Relaxed crystal structures

AuGa (Pnma), relaxed in revTPSS:
{"group": "Pnma", "cell": {"a": 6.397, "b": 3.305, "c": 6.49}, "sites": [["Au", "4c", 0.0102, 0.25, 0.1856], ["Ga", "4c", 0.1778, 0.25, 0.5593]]}

AuCd (Pmma), relaxed in r2SCAN:
{"group": "Pmma", "cell": {"a": 4.764, "b": 3.232, "c": 4.888}, "sites": [["Au", "2e", 0.25, 0, 0.1994], ["Cd", "2f", 0.25, 0.5, 0.7048]]}

AuAl (Pnma), relaxed in r2SCAN:
{"group": "Pnma", "cell": {"a": 6.196, "b": 3.567, "c": 6.246}, "sites": [["Au", "4c", 0.0077, 0.25, 0.1875], ["Al", "4c", 0.1767, 0.25, 0.5737]]}
